Relaxed surfaces of Er2MgGa2 (P4/mbm)

Miller indices refer to the conventional cell with roughly a = 7.3 Å, c = 4.2 Å. A slab's termination, or an adsorbate's site, needn't be the most stable one. Unless it was free, the lattice is the bulk crystal's, which may come from another functional.

A (201) slab (16 Er, 16 Ga and 8 Mg atoms), relaxed in r2SCAN:
40
Lattice="7.3094 0 0 0 11.143 0 0 0 24.9249" pbc="T T F"
Ga 4.638 5.492 7.66
Ga 6.326 11.063 7.66
Er 4.961 2.485 7.996
Er 6.003 8.056 7.996
Mg 7.283 4.898 8.495
Mg 3.681 10.47 8.495
Er 1.185 1.617 8.803
Ga 2.724 4.181 8.809
Er 2.47 7.189 8.803
Ga 0.93 9.752 8.809
Ga 6.404 2.952 10.411
Ga 4.56 8.523 10.411
Er 4.87 5.486 10.756
Er 6.094 11.058 10.756
Mg 3.647 2.336 11.045
Mg 0.007 7.907 11.045
Er 1.311 4.773 11.521
Er 2.344 10.345 11.521
Ga 0.901 1.776 11.774
Ga 2.754 7.347 11.774
Ga 4.556 0.555 13.151
Ga 6.408 6.126 13.151
Er 5.999 3.129 13.404
Er 4.965 8.7 13.404
Mg 3.662 5.566 13.88
Mg 7.302 11.137 13.88
Er 2.439 2.416 14.169
Er 1.216 7.987 14.169
Ga 0.905 4.95 14.514
Ga 2.749 10.521 14.514
Er 4.84 0.713 16.122
Ga 4.585 3.721 16.116
Er 6.124 6.284 16.122
Ga 6.379 9.292 16.116
Mg 0.026 3.003 16.429
Mg 3.628 8.575 16.429
Er 2.348 5.417 16.929
Er 1.307 10.988 16.929
Ga 2.671 2.41 17.265
Ga 0.983 7.981 17.265

A (211) slab (32 Er, 32 Ga and 16 Mg atoms), relaxed in r2SCAN:
80
Lattice="11.143 0 0 -4.7947 15.6253 0 0 0 25.6035" pbc="T T F"
Mg 1.677 0.524 8.03
Ga 5.389 3.84 8.619
Er 4.784 15.121 8.602
Ga 1.839 15.357 8.625
Er 1.646 7.34 8.66
Ga -1.351 7.57 8.666
Ga -2.571 11.563 8.679
Er 7.105 6.228 8.905
Er -0.805 13.917 8.943
Mg -0.802 4.895 8.986
Ga -0.283 2.151 9.072
Er 2.348 3.609 9.109
Er 5.562 11.312 9.092
Mg 2.426 12.679 9.07
Ga -3.847 13.709 9.111
Ga 4.139 5.95 9.161
Ga 2.923 9.937 9.186
Er 7.851 2.423 9.37
Er -0.084 10.232 9.422
Mg 4.681 1.4 10.043
Mg 8.004 9.261 10.267
Er 4.734 8.247 11.025
Er 1.585 0.417 11.111
Ga 8.498 4.772 11.104
Ga 9.74 0.901 11.151
Ga 1.76 8.724 11.227
Ga 0.532 12.537 11.188
Mg 5.538 13.658 11.507
Er 2.363 15.044 11.515
Er 5.51 4.513 11.563
Mg 2.412 5.874 11.589
Er -0.77 7.19 11.556
Er -2.475 12.341 11.641
Ga 2.942 3.045 11.838
Ga 7.312 6.987 11.783
Ga 6.127 10.81 11.838
Ga -0.641 14.764 11.813
Er -0.055 3.497 11.895
Er 3.123 11.28 12.011
Mg 7.963 2.448 12.781
Mg -0.061 10.234 12.823
Er 4.779 1.402 13.592
Er 7.956 9.186 13.709
Ga 1.775 1.873 13.765
Ga 0.589 5.696 13.82
Ga 4.96 9.638 13.765
Ga 3.748 13.544 13.79
Er 10.376 0.342 13.962
Er 8.672 5.493 14.047
Mg 5.49 6.809 14.014
Er 2.392 8.17 14.04
Er 0.744 13.264 14.089
Mg -2.431 14.65 14.096
Ga 7.37 0.145 14.416
Ga 6.142 3.959 14.376
Ga -0.597 7.911 14.5
Ga -1.838 11.782 14.453
Er 6.317 12.266 14.492
Er 3.168 4.435 14.578
Mg -0.103 3.422 15.337
Mg 3.221 11.283 15.561
Er 7.985 2.45 16.182
Er 0.051 10.26 16.233
Ga 4.979 2.745 16.417
Ga 3.763 6.733 16.443
Mg 5.476 0.004 16.533
Er 2.34 1.371 16.511
Er 5.554 9.074 16.494
Ga -2.958 10.532 16.532
Ga -4.189 14.599 16.493
Mg 8.703 7.787 16.617
Er 0.797 6.455 16.698
Er 3.912 14.391 16.66
Ga 10.473 1.12 16.925
Ga 9.253 5.112 16.937
Er 6.256 5.343 16.944
Ga 2.513 8.843 16.985
Ga 1.268 12.951 16.978
Er -1.677 13.187 17.002
Mg 6.225 12.158 17.573

A (100) slab (16 Er, 16 Ga and 8 Mg atoms), relaxed in r2SCAN:
40
Lattice="4.2053 0 0 0 14.6189 0 0 0 29.8989" pbc="T T F"
Mg 2.103 11.051 7.812
Ga 2.103 13.736 8.617
Ga 2.103 6.515 8.67
Er 0 1.173 8.96
Er 0 8.538 9.005
Er 0 4.86 10.012
Er 0 12.161 10.044
Ga 2.103 2.746 10.257
Ga 2.103 9.969 10.42
Mg 2.103 14.613 11.315
Mg 2.103 7.293 11.38
Ga 2.103 4.567 12.159
Ga 2.103 11.883 12.229
Er 0 2.406 12.516
Er 0 9.73 12.613
Er 0 6.027 13.688
Er 0 13.358 13.696
Ga 2.103 0.899 14.024
Ga 2.103 8.219 14.048
Mg 2.103 3.649 14.914
Mg 2.103 10.97 14.985
Ga 2.103 6.4 15.851
Ga 2.103 13.719 15.875
Er 0 1.261 16.203
Er 0 8.592 16.211
Er 0 4.889 17.286
Er 0 12.213 17.383
Ga 2.103 2.736 17.67
Ga 2.103 10.052 17.74
Mg 2.103 7.326 18.519
Mg 2.103 0.006 18.583
Ga 2.103 4.65 19.479
Ga 2.103 11.873 19.642
Er 0 2.458 19.855
Er 0 9.759 19.887
Er 0 6.081 20.894
Er 0 13.446 20.938
Ga 2.103 8.104 21.229
Ga 2.103 0.883 21.282
Mg 2.103 3.568 22.087

A (001) slab (12 Er, 12 Ga and 6 Mg atoms), relaxed in r2SCAN with the first 10 atoms held:
30
Lattice="7.3094 0 0 0 7.3094 0 0 0 25.7933" pbc="T T F"
Mg 0 0 11.845
Ga 4.562 0.907 11.845
Ga 0.907 2.748 11.845
Mg 3.655 3.655 11.845
Ga 6.402 4.562 11.845
Ga 2.748 6.402 11.845
Er 2.39 1.265 13.948
Er 6.044 2.39 13.948
Er 1.265 4.92 13.948
Er 4.92 6.044 13.948
Mg 0 0 7.845
Ga 4.562 0.907 7.827
Ga 0.907 2.748 7.827
Mg 3.655 3.655 7.845
Ga 6.402 4.562 7.827
Ga 2.748 6.402 7.827
Er 2.376 1.278 9.76
Er 6.031 2.376 9.76
Er 1.278 4.933 9.76
Er 4.933 6.031 9.76
Mg 0 0 15.986
Mg 3.655 3.655 15.986
Ga 4.56 0.905 16.061
Ga 0.905 2.75 16.061
Ga 6.405 4.56 16.061
Ga 2.75 6.405 16.061
Er 2.372 1.283 18.024
Er 6.027 2.372 18.024
Er 1.283 4.937 18.024
Er 4.937 6.027 18.024

A (310) slab (20 Er, 20 Ga and 10 Mg atoms), relaxed in r2SCAN:
50
Lattice="4.2053 0 0 0 23.1144 0 0 0 25.6899" pbc="T T F"
Ga 2.103 20.754 7.733
Er 0 9.626 7.983
Er 0 13.43 7.961
Ga 2.103 1.754 8.22
Ga 2.103 7.511 8.198
Mg 2.103 4.622 8.266
Mg 2.103 16.2 8.297
Er 0 22.667 8.614
Ga 2.103 11.523 8.695
Er 0 18.917 8.72
Ga 2.103 13.846 9.933
Er 0 6.592 10.088
Er 0 2.699 10.176
Mg 2.103 9.254 10.543
Ga 2.103 17.954 10.527
Ga 2.103 0.554 10.556
Mg 2.103 20.81 10.602
Er 0 15.757 10.872
Er 0 11.898 10.993
Ga 2.103 4.591 11.09
Ga 2.103 6.926 12.243
Er 0 22.76 12.446
Er 0 18.93 12.519
Mg 2.103 2.311 12.845
Mg 2.103 13.869 12.845
Ga 2.103 16.758 12.83
Ga 2.103 10.979 12.86
Er 0 4.977 13.244
Er 0 8.807 13.171
Ga 2.103 20.811 13.446
Ga 2.103 0.032 14.599
Er 0 15.84 14.696
Er 0 11.981 14.818
Ga 2.103 4.069 15.134
Mg 2.103 6.928 15.088
Mg 2.103 18.483 15.147
Ga 2.103 9.783 15.163
Er 0 1.924 15.514
Er 0 21.145 15.602
Ga 2.103 13.891 15.757
Er 0 8.821 16.969
Ga 2.103 16.214 16.995
Er 0 5.07 17.076
Mg 2.103 0.001 17.424
Mg 2.103 11.538 17.393
Ga 2.103 2.869 17.47
Ga 2.103 20.226 17.492
Er 0 14.308 17.728
Er 0 18.112 17.707
Ga 2.103 6.984 17.957

A (301) slab (20 Er, 20 Ga and 10 Mg atoms), relaxed in r2SCAN:
50
Lattice="7.3094 0 0 0 14.5804 0 0 0 26.3366" pbc="T T F"
Ga 4.671 13.328 7.804
Er 2.499 0.623 8.57
Er 4.972 10.446 8.559
Mg 7.28 12.956 8.649
Ga 6.328 7.846 8.685
Ga 2.703 12.285 9.091
Er 1.183 9.746 9.503
Ga 4.586 2.332 9.61
Er 6.027 4.912 9.563
Mg 3.675 7.423 9.57
Ga 0.941 6.77 10.008
Mg 7.253 1.754 10.549
Er 2.416 4.225 10.473
Er 4.863 13.94 10.743
Ga 6.389 11.376 10.852
Ga 2.737 1.38 11.318
Mg 3.64 10.883 11.582
Er 1.293 13.373 11.605
Er 6.072 8.449 11.695
Ga 4.549 5.855 11.799
Ga 0.9 10.458 12.386
Mg 0.008 5.404 12.565
Er 2.349 7.874 12.573
Er 4.942 2.972 12.652
Ga 6.407 0.428 12.962
Ga 2.752 4.966 13.375
Er 1.287 2.422 13.684
Er 6.004 12.1 13.763
Mg 3.663 14.571 13.772
Ga 4.555 9.516 13.951
Ga 0.895 14.119 14.538
Er 2.418 11.525 14.642
Er 4.947 6.601 14.731
Mg 7.295 9.092 14.754
Ga 6.391 4.013 15.019
Ga 2.735 8.598 15.485
Er 1.209 6.034 15.593
Mg 3.598 3.64 15.788
Er 6.071 1.169 15.863
Ga 4.596 13.205 16.329
Ga 0.931 3.062 16.727
Er 2.372 0.482 16.773
Er 4.837 10.229 16.833
Mg 0.02 12.552 16.767
Ga 6.358 7.689 17.245
Mg 3.625 7.019 17.687
Ga 2.673 12.128 17.651
Er 6.154 4.771 17.767
Er 1.317 9.528 17.777
Ga 1.016 6.647 18.532
